Nb2Ru7 (C2/m)

Nb2Ru7 was modelled from Nb2Ni7 (C2/m; itself a constructed crystal) by replacing Ni by Ru.

How was it computed?
Structure relaxed by r2SCAN in the program VASP. Relaxed separately: the machine-learned potential PET-OMat-S.

Computing times, on virtual CPUs of a shared AMD EPYC server
Method | k-points | One run
r2SCAN (VASP) | 9×9×6 | 5.1 min on 16 CPUs
PET-OMat-S | n/a | under 1 s on 1 CPU
One run is the wall time to compute the 9-atom cell from scratch, at fixed geometry with those k-points, plus any analysis of its bands, orbitals and charges, which differs between methods.

To within 0.02 Å, the relaxed crystal has the higher symmetry Fmmm. In a test of crystals so near a higher symmetry, about one in twenty had stopped over 1 meV per atom short of its minimum. The density of states is a broadened average over interpolated bands, and can be 20% or more from the value at the Fermi level itself.

What does the calculation predict?
Method | Formation energy (eV/atom) | Volume per atom (Å³) | Bulk modulus (GPa) | Density of states at E_F (states/eV per atom)
r2SCAN | 0.051 | 14.90 | n/a | 1.13
PET-OMat-S | 0.047 | 15.10 | 258 | n/a

It has no band gap in r2SCAN, and the states at the Fermi level are mainly Ru d.

What is known of its stability?
At 0 K, PET-OMat-S finds it unstable, with imaginary vibration in a supercell of 72 atoms (down to 48i cm⁻¹). In r2SCAN it is unstable against its elements.

Where are the atoms?
{"space_group": "C2/m (No. 12)", "abc_angstrom": [4.681, 9.085, 6.728], "angles": [90, 110.34, 90], "sites": [["Ru", "2a", 0, 0, 0], ["Ru", "4e", 0.25, 0.25, 0], ["Ru", "8j", 0.1815, 0.1511, 0.3631], ["Nb", "4i", 0.6301, 0, 0.2602]]}